Relaxed structures from a DFT study of an adlayer of Me-amd on Cu(111)

They can include metastable forms and reference structures, such as a clean host or a free molecule. Learned potentials proposed many of the starting structures, and made any amorphous part.

A slab (C4Cu64H9N2), relaxed in rev-vdW-DF2 with the first 32 atoms held:
79
Lattice="10.2041 0 0 -5.102 8.837 0 0 0 25" pbc="T T F"
Cu 1.276 0.736 6
Cu 3.826 0.736 6
Cu 6.378 0.736 6
Cu 8.929 0.736 6
Cu 0 2.946 6
Cu 2.551 2.946 6
Cu 5.102 2.946 6
Cu 7.653 2.946 6
Cu -1.276 5.155 6
Cu 1.275 5.155 6
Cu 3.826 5.155 6
Cu 6.378 5.155 6
Cu -2.551 7.364 6
Cu 0 7.364 6
Cu 2.551 7.364 6
Cu 5.102 7.364 6
Cu 0 0 8.083
Cu 2.551 0 8.083
Cu 5.102 0 8.083
Cu 7.653 0 8.083
Cu -1.276 2.209 8.083
Cu 1.275 2.209 8.083
Cu 3.826 2.209 8.083
Cu 6.378 2.209 8.083
Cu -2.551 4.418 8.083
Cu 0 4.418 8.083
Cu 2.551 4.418 8.083
Cu 5.102 4.418 8.083
Cu -3.827 6.628 8.083
Cu -1.276 6.628 8.083
Cu 1.276 6.628 8.083
Cu 3.826 6.628 8.083
Cu 2.511 1.504 10.125
Cu -1.305 3.696 10.148
Cu 1.235 3.706 10.143
Cu 3.779 3.701 10.125
Cu 6.355 3.686 10.132
Cu -2.577 5.906 10.145
Cu -0.027 5.91 10.149
Cu 5.071 5.891 10.122
Cu -3.842 8.128 10.122
Cu -1.29 8.117 10.133
Cu -0.068 1.474 10.189
Cu 5.09 1.479 10.156
Cu 7.62 1.467 10.205
Cu 2.515 5.951 10.191
Cu 1.263 8.131 10.205
Cu 3.789 8.121 10.17
Cu 5.154 7.335 12.099
Cu 1.247 0.758 12.189
Cu 3.735 0.757 12.152
Cu -0.04 2.963 12.219
Cu 2.498 2.976 12.197
Cu 5.039 3.013 12.152
Cu 7.625 2.981 12.197
Cu -1.301 5.168 12.22
Cu 1.24 5.181 12.219
Cu 3.792 5.169 12.187
Cu 6.363 5.154 12.196
Cu -2.558 7.376 12.197
Cu -0.047 7.369 12.2
Cu 8.919 0.722 12.344
Cu 6.264 0.799 12.301
Cu 2.549 7.386 12.355
N 3.222 8.445 14.093
H 4.966 7.248 14.157
N 6.332 0.779 14.268
H 4.467 1.714 14.409
C 4.311 7.809 14.848
C 7.372 0.222 14.854
C 5.289 1.408 15.073
H 4.955 8.541 15.366
H 5.648 2.319 15.585
H 3.938 7.07 15.578
H 4.866 0.717 15.822
C 7.537 0.25 16.353
H 8.548 0.585 16.623
H 6.816 0.915 16.834
H 2.305 8.078 16.775

A slab (C4Cu64H9N2), relaxed in rev-vdW-DF2 with the first 32 atoms held:
79
Lattice="10.2041 0 0 -5.102 8.837 0 0 0 25" pbc="T T F"
Cu 1.276 0.736 6
Cu 3.826 0.736 6
Cu 6.378 0.736 6
Cu 8.929 0.736 6
Cu 0 2.946 6
Cu 2.551 2.946 6
Cu 5.102 2.946 6
Cu 7.653 2.946 6
Cu -1.276 5.155 6
Cu 1.275 5.155 6
Cu 3.826 5.155 6
Cu 6.378 5.155 6
Cu -2.551 7.364 6
Cu 0 7.364 6
Cu 2.551 7.364 6
Cu 5.102 7.364 6
Cu 0 0 8.083
Cu 2.551 0 8.083
Cu 5.102 0 8.083
Cu 7.653 0 8.083
Cu -1.276 2.209 8.083
Cu 1.275 2.209 8.083
Cu 3.826 2.209 8.083
Cu 6.378 2.209 8.083
Cu -2.551 4.418 8.083
Cu 0 4.418 8.083
Cu 2.551 4.418 8.083
Cu 5.102 4.418 8.083
Cu -3.827 6.628 8.083
Cu -1.276 6.628 8.083
Cu 1.276 6.628 8.083
Cu 3.826 6.628 8.083
Cu -0.024 1.487 10.145
Cu 7.621 1.489 10.139
Cu -1.306 3.702 10.139
Cu 1.242 3.698 10.14
Cu 3.793 3.697 10.14
Cu 6.355 3.695 10.123
Cu -0.032 5.913 10.142
Cu 2.52 5.91 10.143
Cu 5.073 5.913 10.14
Cu 1.241 8.117 10.142
Cu 3.796 8.122 10.14
Cu 2.54 1.475 10.18
Cu 5.047 1.472 10.177
Cu -2.577 5.939 10.177
Cu -3.834 8.11 10.179
Cu -1.323 8.128 10.209
Cu 1.214 0.772 12.198
Cu 6.37 0.753 12.188
Cu 8.891 0.759 12.208
Cu -0.039 2.967 12.208
Cu 2.505 2.991 12.184
Cu 5.082 2.993 12.159
Cu 7.623 2.963 12.198
Cu 6.326 5.149 12.159
Cu -1.294 5.153 12.187
Cu 1.246 5.171 12.21
Cu 3.786 5.179 12.204
Cu 0.004 7.362 12.189
Cu 2.523 7.382 12.21
Cu 5.04 7.382 12.184
Cu 3.803 0.771 12.352
Cu -2.592 7.369 12.35
N 3.749 0.65 14.311
N -2.513 7.476 14.308
H 4.574 2.573 14.404
H 6.437 5.801 14.41
C -1.884 8.452 14.967
C 4.36 1.73 15.081
C -3.128 6.4 15.079
H 5.323 1.434 15.538
H -2.381 5.709 15.512
H 3.693 2.117 15.87
H -3.776 6.777 15.889
C -1.781 8.378 16.475
H -1.658 7.341 16.809
H 4.166 0.123 16.854
H -2.699 8.769 16.944

A slab (C4Cu64H9N2), relaxed in rev-vdW-DF2 with the first 32 atoms held:
79
Lattice="10.2041 0 0 -5.102 8.837 0 0 0 25" pbc="T T F"
Cu 1.276 0.736 6
Cu 3.826 0.736 6
Cu 6.378 0.736 6
Cu 8.929 0.736 6
Cu 0 2.946 6
Cu 2.551 2.946 6
Cu 5.102 2.946 6
Cu 7.653 2.946 6
Cu -1.276 5.155 6
Cu 1.275 5.155 6
Cu 3.826 5.155 6
Cu 6.378 5.155 6
Cu -2.551 7.364 6
Cu 0 7.364 6
Cu 2.551 7.364 6
Cu 5.102 7.364 6
Cu 0 0 8.083
Cu 2.551 0 8.083
Cu 5.102 0 8.083
Cu 7.653 0 8.083
Cu -1.276 2.209 8.083
Cu 1.275 2.209 8.083
Cu 3.826 2.209 8.083
Cu 6.378 2.209 8.083
Cu -2.551 4.418 8.083
Cu 0 4.418 8.083
Cu 2.551 4.418 8.083
Cu 5.102 4.418 8.083
Cu -3.827 6.628 8.083
Cu -1.276 6.628 8.083
Cu 1.276 6.628 8.083
Cu 3.826 6.628 8.083
Cu 2.518 1.489 10.139
Cu 5.076 1.488 10.143
Cu -1.309 3.697 10.14
Cu 1.253 3.695 10.123
Cu 3.796 3.702 10.138
Cu 6.344 3.699 10.14
Cu -2.582 5.91 10.144
Cu -0.029 5.913 10.14
Cu 5.071 5.915 10.143
Cu -3.862 8.116 10.144
Cu -1.306 8.121 10.141
Cu -0.055 1.471 10.178
Cu 7.641 1.475 10.176
Cu 2.525 5.939 10.177
Cu 1.268 8.11 10.177
Cu 3.779 8.128 10.211
Cu 1.269 0.752 12.188
Cu 3.788 0.759 12.208
Cu 6.311 0.775 12.188
Cu -0.02 2.993 12.16
Cu 2.52 2.963 12.197
Cu 5.063 2.967 12.207
Cu 7.609 2.991 12.184
Cu 1.225 5.149 12.16
Cu -1.316 5.179 12.205
Cu 3.811 5.152 12.187
Cu 6.348 5.171 12.211
Cu -2.579 7.382 12.211
Cu -0.06 7.38 12.185
Cu 5.102 7.364 12.198
Cu 8.905 0.77 12.35
Cu 2.511 7.367 12.351
N 8.755 0.702 14.306
N 2.507 7.521 14.307
H -0.189 2.372 14.425
H 1.729 5.58 14.421
C 2.998 8.577 14.96
C -0.868 1.798 15.077
C 1.876 6.453 15.078
H 8.574 2.507 15.452
H 0.879 6.737 15.464
H -0.265 1.439 15.929
H 2.504 6.115 15.921
C 2.813 8.69 16.458
H 7.818 0.9 16.765
H 1.919 8.153 16.793
H 3.68 8.265 16.991

A slab (C8Cu64H18N4), relaxed in rev-vdW-DF2 with the first 32 atoms held:
94
Lattice="10.2041 0 0 -5.102 8.837 0 0 0 25" pbc="T T F"
Cu 1.276 0.736 6
Cu 3.826 0.736 6
Cu 6.378 0.736 6
Cu 8.929 0.736 6
Cu 0 2.946 6
Cu 2.551 2.946 6
Cu 5.102 2.946 6
Cu 7.653 2.946 6
Cu -1.276 5.155 6
Cu 1.275 5.155 6
Cu 3.826 5.155 6
Cu 6.378 5.155 6
Cu -2.551 7.364 6
Cu 0 7.364 6
Cu 2.551 7.364 6
Cu 5.102 7.364 6
Cu 0 0 8.083
Cu 2.551 0 8.083
Cu 5.102 0 8.083
Cu 7.653 0 8.083
Cu -1.276 2.209 8.083
Cu 1.275 2.209 8.083
Cu 3.826 2.209 8.083
Cu 6.378 2.209 8.083
Cu -2.551 4.418 8.083
Cu 0 4.418 8.083
Cu 2.551 4.418 8.083
Cu 5.102 4.418 8.083
Cu -3.827 6.628 8.083
Cu -1.276 6.628 8.083
Cu 1.276 6.628 8.083
Cu 3.826 6.628 8.083
Cu 7.623 1.491 10.129
Cu 3.795 3.699 10.13
Cu 6.361 3.696 10.115
Cu 5.072 5.909 10.129
Cu 1.244 8.118 10.13
Cu 3.81 8.115 10.115
Cu -0.019 1.516 10.166
Cu 2.539 1.482 10.16
Cu 5.046 1.473 10.175
Cu -1.28 3.687 10.168
Cu 1.223 3.713 10.194
Cu -2.57 5.934 10.166
Cu -0.012 5.9 10.16
Cu 2.495 5.891 10.175
Cu -3.831 8.105 10.168
Cu -1.328 8.131 10.194
Cu 2.548 2.984 12.145
Cu -0.003 7.403 12.145
Cu 1.247 0.743 12.157
Cu 8.884 0.736 12.152
Cu 6.365 0.767 12.188
Cu 5.095 2.996 12.159
Cu 7.612 2.958 12.18
Cu -1.304 5.162 12.157
Cu 3.814 5.186 12.188
Cu 6.333 5.154 12.152
Cu 2.544 7.414 12.159
Cu 5.061 7.377 12.18
Cu 3.807 0.779 12.357
Cu -0.024 2.947 12.359
Cu 1.256 5.197 12.357
Cu -2.575 7.365 12.359
N 3.638 0.705 14.323
N 0.201 2.978 14.322
N 1.087 5.123 14.323
N -2.35 7.397 14.323
H 9.432 1.126 14.418
H 4.112 2.74 14.434
H 6.882 5.545 14.418
H 1.561 7.159 14.434
C 0.715 4.02 14.978
C -1.836 8.439 14.978
C -0.222 1.809 15.086
C 4.086 1.858 15.095
C -2.773 6.228 15.086
C 1.535 6.277 15.095
H 0.633 1.234 15.493
H 5.111 1.731 15.497
H -1.918 5.653 15.494
H 2.56 6.149 15.497
H -0.905 2.067 15.916
H 3.408 2.099 15.934
H -3.457 6.486 15.915
H 0.857 6.518 15.934
C 0.879 3.96 16.484
C -1.672 8.379 16.484
H 4.298 0.126 16.812
H 1.01 2.929 16.832
H 1.746 4.544 16.812
H -1.544 7.349 16.832
H -0.01 4.37 16.991
H -2.561 8.791 16.991

A slab (C8Cu64H18N4), relaxed in rev-vdW-DF2 with the first 32 atoms held:
94
Lattice="10.2041 0 0 -5.102 8.837 0 0 0 25" pbc="T T F"
Cu 1.276 0.736 6
Cu 3.826 0.736 6
Cu 6.378 0.736 6
Cu 8.929 0.736 6
Cu 0 2.946 6
Cu 2.551 2.946 6
Cu 5.102 2.946 6
Cu 7.653 2.946 6
Cu -1.276 5.155 6
Cu 1.275 5.155 6
Cu 3.826 5.155 6
Cu 6.378 5.155 6
Cu -2.551 7.364 6
Cu 0 7.364 6
Cu 2.551 7.364 6
Cu 5.102 7.364 6
Cu 0 0 8.083
Cu 2.551 0 8.083
Cu 5.102 0 8.083
Cu 7.653 0 8.083
Cu -1.276 2.209 8.083
Cu 1.275 2.209 8.083
Cu 3.826 2.209 8.083
Cu 6.378 2.209 8.083
Cu -2.551 4.418 8.083
Cu 0 4.418 8.083
Cu 2.551 4.418 8.083
Cu 5.102 4.418 8.083
Cu -3.827 6.628 8.083
Cu -1.276 6.628 8.083
Cu 1.276 6.628 8.083
Cu 3.826 6.628 8.083
Cu -0.063 1.464 10.142
Cu 2.53 1.494 10.1
Cu -1.329 3.677 10.143
Cu 1.266 3.69 10.09
Cu -2.596 5.897 10.123
Cu -0.036 5.902 10.096
Cu -3.879 8.101 10.148
Cu -1.299 8.121 10.111
Cu 5.104 1.476 10.16
Cu 7.614 1.475 10.217
Cu 3.813 3.738 10.171
Cu 6.37 3.673 10.182
Cu 2.543 5.928 10.158
Cu 5.058 5.929 10.202
Cu 1.283 8.112 10.21
Cu 3.794 8.129 10.268
Cu 1.269 0.794 12.126
Cu 3.749 0.75 12.142
Cu 0.017 2.985 12.085
Cu 1.177 5.137 12.075
Cu -0.082 7.326 12.133
Cu -2.557 7.368 12.144
Cu 2.529 2.957 12.168
Cu 5.054 2.975 12.203
Cu -1.335 5.164 12.173
Cu 6.354 5.151 12.203
Cu 6.27 0.692 12.307
Cu 8.887 0.805 12.346
Cu 7.635 2.966 12.337
Cu 3.762 5.16 12.333
Cu 2.51 7.314 12.347
Cu 5.138 7.428 12.317
N 8.332 1.857 14.126
N 3.068 6.253 14.124
H 0.051 2.722 14.191
H 1.165 5.347 14.178
N 6.325 0.717 14.286
N 5.07 7.404 14.293
H -0.474 8.348 14.432
H -3.426 8.596 14.438
C 7.31 1.366 14.875
C -0.791 2.506 14.874
C 1.989 5.598 14.869
C 4.082 6.757 14.879
C 5.228 0.174 15.075
C -4.041 7.952 15.086
H -1.098 3.471 15.318
H 2.31 4.651 15.341
H 4.549 0.964 15.45
H -3.376 7.162 15.484
H 1.552 6.254 15.644
H -0.382 1.859 15.671
H 0.475 8.408 15.933
H -4.394 8.575 15.927
C 7.317 1.599 16.368
C 4.06 6.535 16.373
H 7.536 2.654 16.588
H 3.901 5.47 16.596
H 6.359 1.346 16.83
H 3.226 7.084 16.84
H 8.104 1.002 16.856
H 4.99 6.85 16.853

A slab (C8Cu64H18N4), relaxed in rev-vdW-DF2 with the first 32 atoms held:
94
Lattice="10.2041 0 0 -5.102 8.837 0 0 0 25" pbc="T T F"
Cu 1.276 0.736 6
Cu 3.826 0.736 6
Cu 6.378 0.736 6
Cu 8.929 0.736 6
Cu 0 2.946 6
Cu 2.551 2.946 6
Cu 5.102 2.946 6
Cu 7.653 2.946 6
Cu -1.276 5.155 6
Cu 1.275 5.155 6
Cu 3.826 5.155 6
Cu 6.378 5.155 6
Cu -2.551 7.364 6
Cu 0 7.364 6
Cu 2.551 7.364 6
Cu 5.102 7.364 6
Cu 0 0 8.083
Cu 2.551 0 8.083
Cu 5.102 0 8.083
Cu 7.653 0 8.083
Cu -1.276 2.209 8.083
Cu 1.275 2.209 8.083
Cu 3.826 2.209 8.083
Cu 6.378 2.209 8.083
Cu -2.551 4.418 8.083
Cu 0 4.418 8.083
Cu 2.551 4.418 8.083
Cu 5.102 4.418 8.083
Cu -3.827 6.628 8.083
Cu -1.276 6.628 8.083
Cu 1.276 6.628 8.083
Cu 3.826 6.628 8.083
Cu -0.026 1.493 10.125
Cu 5.07 1.491 10.129
Cu 7.633 1.484 10.114
Cu 6.346 3.701 10.129
Cu -3.839 8.108 10.116
Cu 3.795 8.113 10.125
Cu 2.523 1.52 10.166
Cu -1.3 3.731 10.163
Cu 1.268 3.693 10.167
Cu 3.778 3.71 10.208
Cu -2.555 5.896 10.169
Cu -0.041 5.915 10.201
Cu 2.537 5.892 10.166
Cu 5.047 5.892 10.166
Cu -1.282 8.101 10.169
Cu 1.221 8.097 10.163
Cu 1.227 0.73 12.152
Cu 3.804 0.756 12.159
Cu 6.367 0.776 12.153
Cu 8.898 0.754 12.19
Cu -0.04 2.933 12.155
Cu 5.104 2.945 12.178
Cu 7.614 2.936 12.153
Cu 1.263 5.162 12.166
Cu 6.349 5.165 12.159
Cu -2.599 7.392 12.182
Cu 2.541 7.405 12.155
Cu 5.084 7.41 12.152
Cu 2.519 2.942 12.364
Cu -1.311 5.156 12.354
Cu 3.813 5.185 12.36
Cu -0.018 7.395 12.354
N 2.602 3.048 14.334
N 3.756 5.063 14.329
N -1.115 5.195 14.317
N 0.043 7.208 14.318
H 1.344 1.379 14.438
H 4.567 6.989 14.45
H 5.91 0.314 14.45
H 7.797 3.555 14.454
C 3.257 4.012 14.985
C -0.423 6.137 14.964
C 2.014 1.954 15.098
C -1.69 4.1 15.089
C 4.421 6.109 15.097
C 0.698 8.259 15.088
H -0.932 3.363 15.42
H 1.716 7.978 15.422
H 2.772 1.243 15.481
H 5.425 5.804 15.454
H 1.401 2.307 15.948
H -2.246 4.454 15.977
H 3.828 6.441 15.968
H 0.109 8.564 15.973
C -0.164 5.982 16.449
C 3.459 3.922 16.485
H -0.073 4.925 16.724
H 0.757 6.495 16.748
H 4.465 4.265 16.759
H 3.335 2.899 16.854
H 2.739 4.564 17.019
H -0.991 6.409 17.043

A slab (C8Cu64H18N4), relaxed in rev-vdW-DF2 with the first 32 atoms held:
94
Lattice="10.2041 0 0 -5.102 8.837 0 0 0 25" pbc="T T F"
Cu 1.276 0.736 6
Cu 3.826 0.736 6
Cu 6.378 0.736 6
Cu 8.929 0.736 6
Cu 0 2.946 6
Cu 2.551 2.946 6
Cu 5.102 2.946 6
Cu 7.653 2.946 6
Cu -1.276 5.155 6
Cu 1.275 5.155 6
Cu 3.826 5.155 6
Cu 6.378 5.155 6
Cu -2.551 7.364 6
Cu 0 7.364 6
Cu 2.551 7.364 6
Cu 5.102 7.364 6
Cu 0 0 8.083
Cu 2.551 0 8.083
Cu 5.102 0 8.083
Cu 7.653 0 8.083
Cu -1.276 2.209 8.083
Cu 1.275 2.209 8.083
Cu 3.826 2.209 8.083
Cu 6.378 2.209 8.083
Cu -2.551 4.418 8.083
Cu 0 4.418 8.083
Cu 2.551 4.418 8.083
Cu 5.102 4.418 8.083
Cu -3.827 6.628 8.083
Cu -1.276 6.628 8.083
Cu 1.276 6.628 8.083
Cu 3.826 6.628 8.083
Cu -0.062 1.464 10.142
Cu 2.531 1.495 10.1
Cu -1.328 3.677 10.143
Cu 1.266 3.69 10.09
Cu -2.596 5.897 10.123
Cu -0.036 5.902 10.096
Cu -3.879 8.102 10.148
Cu -1.299 8.121 10.111
Cu 5.104 1.476 10.16
Cu 7.614 1.475 10.217
Cu 3.814 3.738 10.17
Cu 6.371 3.674 10.182
Cu 2.543 5.928 10.158
Cu 5.058 5.929 10.202
Cu 1.284 8.112 10.21
Cu 3.794 8.13 10.268
Cu 1.27 0.794 12.126
Cu 3.75 0.75 12.142
Cu 0.018 2.986 12.085
Cu 1.178 5.138 12.075
Cu -0.081 7.326 12.133
Cu -2.556 7.368 12.144
Cu 2.53 2.958 12.168
Cu 5.055 2.975 12.204
Cu -1.334 5.165 12.173
Cu 6.355 5.152 12.203
Cu 6.272 0.693 12.308
Cu 8.889 0.806 12.345
Cu 7.636 2.966 12.337
Cu 3.762 5.16 12.332
Cu 2.512 7.315 12.347
Cu 5.14 7.429 12.316
N 8.336 1.857 14.125
N 3.07 6.255 14.124
H 0.051 2.731 14.187
H 1.157 5.37 14.183
N 6.328 0.719 14.287
N 5.072 7.405 14.292
H -0.48 8.361 14.432
H -3.435 8.612 14.443
C 7.315 1.365 14.875
C -0.786 2.506 14.872
C 1.99 5.602 14.87
C 4.087 6.753 14.877
C 5.23 0.178 15.077
C -4.039 7.952 15.085
H -1.096 3.466 15.325
H 2.303 4.645 15.326
H 4.559 0.971 15.461
H -3.362 7.164 15.468
H -0.37 1.855 15.662
H 1.567 6.253 15.657
H 0.476 8.403 15.928
H -4.393 8.559 15.938
C 7.327 1.596 16.369
C 4.072 6.523 16.371
H 7.526 2.655 16.588
H 3.877 5.464 16.591
H 8.13 1.014 16.85
H 6.377 1.322 16.837
H 5.019 6.801 16.841
H 3.265 7.101 16.85

A slab (C12Cu64H27N6), relaxed in rev-vdW-DF2 with the first 32 atoms held:
109
Lattice="10.2041 0 0 -5.102 8.837 0 0 0 25" pbc="T T F"
Cu 1.276 0.736 6
Cu 3.826 0.736 6
Cu 6.378 0.736 6
Cu 8.929 0.736 6
Cu 0 2.946 6
Cu 2.551 2.946 6
Cu 5.102 2.946 6
Cu 7.653 2.946 6
Cu -1.276 5.155 6
Cu 1.275 5.155 6
Cu 3.826 5.155 6
Cu 6.378 5.155 6
Cu -2.551 7.364 6
Cu 0 7.364 6
Cu 2.551 7.364 6
Cu 5.102 7.364 6
Cu 0 0 8.083
Cu 2.551 0 8.083
Cu 5.102 0 8.083
Cu 7.653 0 8.083
Cu -1.276 2.209 8.083
Cu 1.275 2.209 8.083
Cu 3.826 2.209 8.083
Cu 6.378 2.209 8.083
Cu -2.551 4.418 8.083
Cu 0 4.418 8.083
Cu 2.551 4.418 8.083
Cu 5.102 4.418 8.083
Cu -3.827 6.628 8.083
Cu -1.276 6.628 8.083
Cu 1.276 6.628 8.083
Cu 3.826 6.628 8.083
Cu -0.04 1.472 10.129
Cu 2.558 1.48 10.132
Cu -1.305 3.718 10.139
Cu 1.259 3.719 10.127
Cu 3.812 3.702 10.111
Cu 6.368 3.701 10.099
Cu 5.082 5.915 10.105
Cu -3.833 8.094 10.147
Cu 5.09 1.447 10.201
Cu 7.631 1.452 10.166
Cu -0.024 5.864 10.201
Cu 2.485 5.928 10.226
Cu -1.326 8.135 10.191
Cu 1.245 8.104 10.166
Cu 3.774 8.117 10.171
Cu -2.525 5.936 10.254
Cu 1.276 0.764 12.107
Cu 7.595 2.938 12.112
Cu -0.01 2.963 12.095
Cu 2.541 2.973 12.113
Cu 5.1 2.992 12.13
Cu 6.315 5.163 12.141
Cu -0.095 7.333 12.119
Cu 5.052 7.352 12.135
Cu 3.824 5.175 12.152
Cu 6.375 0.709 12.305
Cu 3.815 0.798 12.331
Cu 8.966 0.775 12.257
Cu 2.489 7.382 12.334
Cu -1.331 5.101 12.409
Cu 1.252 5.132 12.369
Cu -2.622 7.419 12.409
N 1.928 8.379 14.138
N 9.014 0.725 14.231
N 3.656 0.935 14.307
H 0.53 1.915 14.305
H 4.542 2.827 14.325
N -1.162 4.582 14.349
N 1.151 4.793 14.333
H 0.062 7.398 14.266
H 6.973 4.282 14.404
H 3.233 4.987 14.421
N -2.811 7.899 14.354
H 6.044 6.31 14.487
C 8.035 0.101 14.859
C 0.856 7.779 14.93
C 2.98 0.015 14.996
C -0.132 1.365 14.995
C 4.463 1.94 14.98
C 7.855 4.063 15.024
C 0.008 4.587 14.996
H 7.89 2.963 15.136
C 2.391 4.76 15.095
H 5.5 1.601 15.164
C -3.667 7.033 15.152
H 0.494 0.641 15.536
H 2.579 3.767 15.537
H 1.206 6.929 15.528
H 0.395 8.505 15.615
H -0.528 2.085 15.726
H 5.731 7.584 15.675
H 4.036 2.292 15.935
H 2.429 5.5 15.919
H -3.109 6.465 15.915
H -2.535 4.505 16.017
C 8.006 0.002 16.368
C 0.079 4.414 16.501
C -2.103 8.819 16.513
H 2.78 7.791 16.682
H 8.92 0.39 16.827
H 7.15 0.561 16.779
H 0.831 3.664 16.784
H 1.995 0.149 16.934
H 3.677 0.72 16.949
H -0.877 4.122 16.945
H -1.781 7.822 16.854
H 0.391 5.365 16.966

A slab (C12Cu64H27N6), relaxed in rev-vdW-DF2 with the first 32 atoms held:
109
Lattice="10.2041 0 0 -5.102 8.837 0 0 0 25" pbc="T T F"
Cu 1.276 0.736 6
Cu 3.826 0.736 6
Cu 6.378 0.736 6
Cu 8.929 0.736 6
Cu 0 2.946 6
Cu 2.551 2.946 6
Cu 5.102 2.946 6
Cu 7.653 2.946 6
Cu -1.276 5.155 6
Cu 1.275 5.155 6
Cu 3.826 5.155 6
Cu 6.378 5.155 6
Cu -2.551 7.364 6
Cu 0 7.364 6
Cu 2.551 7.364 6
Cu 5.102 7.364 6
Cu 0 0 8.083
Cu 2.551 0 8.083
Cu 5.102 0 8.083
Cu 7.653 0 8.083
Cu -1.276 2.209 8.083
Cu 1.275 2.209 8.083
Cu 3.826 2.209 8.083
Cu 6.378 2.209 8.083
Cu -2.551 4.418 8.083
Cu 0 4.418 8.083
Cu 2.551 4.418 8.083
Cu 5.102 4.418 8.083
Cu -3.827 6.628 8.083
Cu -1.276 6.628 8.083
Cu 1.276 6.628 8.083
Cu 3.826 6.628 8.083
Cu 5.068 1.491 10.102
Cu 3.792 3.68 10.14
Cu 2.507 5.9 10.131
Cu 5.102 5.897 10.132
Cu -3.84 8.136 10.147
Cu -1.305 8.114 10.105
Cu 1.25 8.115 10.112
Cu 3.796 8.141 10.131
Cu -0.028 1.451 10.195
Cu 7.66 1.519 10.208
Cu -1.283 3.692 10.163
Cu 1.289 3.72 10.198
Cu 6.386 3.711 10.17
Cu -2.561 5.879 10.176
Cu -0.025 5.86 10.224
Cu 2.471 1.518 10.261
Cu 3.824 0.729 12.143
Cu 6.316 0.757 12.136
Cu 0.054 2.926 12.115
Cu 5.117 2.944 12.117
Cu 3.794 5.182 12.104
Cu -2.543 7.37 12.136
Cu 2.512 7.388 12.118
Cu 5.056 7.394 12.108
Cu -0.041 7.403 12.151
Cu 8.862 0.739 12.333
Cu 7.664 2.995 12.315
Cu -1.283 5.141 12.335
Cu 6.296 5.214 12.27
Cu 1.241 0.696 12.419
Cu 2.6 2.972 12.408
Cu 1.279 5.2 12.366
N -1.87 4.105 14.126
H -0.071 2.995 14.242
N 6.33 5.258 14.247
N 8.836 0.494 14.302
N 2.955 3.405 14.345
N 1.604 5.294 14.333
H 4.487 6.246 14.347
N 0.938 0.276 14.37
H 6.757 0.255 14.385
H 4.275 1.783 14.394
H 0.368 6.981 14.423
H -2.099 8.834 14.458
C -0.805 3.479 14.909
C 7.353 4.695 14.861
C 9.961 0.313 14.998
C 7.569 0.701 14.987
C 3.97 2.618 15.041
C 2.356 4.409 14.993
C 5.265 5.864 15.029
H 7.322 1.775 15.079
C 0.98 6.362 15.1
C -2.968 8.76 15.127
H 4.886 3.201 15.248
H -0.253 4.207 15.516
H -2.981 7.72 15.506
H -1.192 2.702 15.584
H 5.617 6.71 15.635
H 1.724 7.026 15.573
H 4.79 5.143 15.711
H 0.307 6 15.903
H 7.519 0.251 15.992
H 2.318 0.596 15.981
H 3.618 2.179 15.991
C 7.457 4.686 16.369
C 9.882 0.168 16.508
C 2.467 4.549 16.5
H -1.789 5.122 16.693
H 7.432 3.654 16.755
H 6.648 5.247 16.846
H 2.727 5.578 16.788
H 4.084 8.2 16.79
H 3.206 3.874 16.94
H 9.503 1.096 16.966
H 1.49 4.328 16.963
H -4.454 8.784 16.96

A slab (C12Cu64H27N6), relaxed in rev-vdW-DF2 with the first 32 atoms held:
109
Lattice="10.2041 0 0 -5.102 8.837 0 0 0 25" pbc="T T F"
Cu 1.276 0.736 6
Cu 3.826 0.736 6
Cu 6.378 0.736 6
Cu 8.929 0.736 6
Cu 0 2.946 6
Cu 2.551 2.946 6
Cu 5.102 2.946 6
Cu 7.653 2.946 6
Cu -1.276 5.155 6
Cu 1.275 5.155 6
Cu 3.826 5.155 6
Cu 6.378 5.155 6
Cu -2.551 7.364 6
Cu 0 7.364 6
Cu 2.551 7.364 6
Cu 5.102 7.364 6
Cu 0 0 8.083
Cu 2.551 0 8.083
Cu 5.102 0 8.083
Cu 7.653 0 8.083
Cu -1.276 2.209 8.083
Cu 1.275 2.209 8.083
Cu 3.826 2.209 8.083
Cu 6.378 2.209 8.083
Cu -2.551 4.418 8.083
Cu 0 4.418 8.083
Cu 2.551 4.418 8.083
Cu 5.102 4.418 8.083
Cu -3.827 6.628 8.083
Cu -1.276 6.628 8.083
Cu 1.276 6.628 8.083
Cu 3.826 6.628 8.083
Cu 5.078 1.476 10.112
Cu 3.788 3.679 10.129
Cu 6.375 3.673 10.13
Cu -2.547 5.899 10.147
Cu 2.507 5.899 10.14
Cu 5.083 5.928 10.13
Cu -1.304 8.105 10.105
Cu 1.256 8.099 10.1
Cu -0.018 1.498 10.165
Cu 2.487 1.511 10.225
Cu 7.67 1.496 10.199
Cu -1.33 3.709 10.19
Cu 1.29 3.716 10.2
Cu -3.866 8.138 10.172
Cu 3.834 8.13 10.167
Cu -0.024 5.846 10.256
Cu 6.339 0.716 12.132
Cu 5.077 2.942 12.114
Cu -0.017 3.045 12.116
Cu 6.354 5.143 12.103
Cu 3.81 5.158 12.1
Cu -2.563 7.413 12.134
Cu -0.034 7.413 12.14
Cu 2.53 7.419 12.115
Cu 3.811 0.727 12.15
Cu 1.229 0.782 12.334
Cu 8.951 0.753 12.298
Cu 7.601 2.927 12.322
Cu 5.091 7.315 12.265
Cu 2.565 2.974 12.366
Cu -1.354 5.186 12.415
Cu 1.3 5.227 12.41
N 0.082 0.786 14.135
H -0.006 2.896 14.248
N 5.164 7.313 14.242
N 7.376 3.014 14.289
N 2.807 3.213 14.332
H 5.082 5.223 14.327
N 1.848 5.329 14.35
H 3.641 1.296 14.421
H 6.132 1.329 14.366
N -1.875 5.123 14.362
H 1.097 7.279 14.403
H -1.092 7.054 14.453
C 0.05 2.02 14.917
C 5.192 8.477 14.863
C 6.925 1.81 14.968
C 7.777 4.078 14.988
C 2.421 4.308 14.995
C 5.142 6.083 15.015
C 1.677 6.601 15.046
H 7.734 1.059 15.055
C 3.431 2.142 15.095
C -1.57 6.328 15.126
H 2.642 7.107 15.236
H 0.95 2.147 15.531
H 4.389 2.453 15.546
H -2.469 6.827 15.534
H -0.822 2.062 15.585
H 6.046 5.954 15.627
H 4.275 6.034 15.689
H 2.795 1.75 15.914
H 6.511 1.986 15.974
H -0.873 6.141 15.96
H 1.137 6.518 16.004
C 5.223 8.562 16.373
C 7.612 4.077 16.498
C 2.606 4.334 16.501
H 0.953 0.363 16.708
H 9.399 0.186 16.754
H 6.567 3.877 16.779
H 3.626 4.036 16.784
H 5.333 7.581 16.843
H 2.403 5.315 16.94
H 8.226 3.284 16.954
H 1.922 3.606 16.97
H -2.299 5.027 16.952
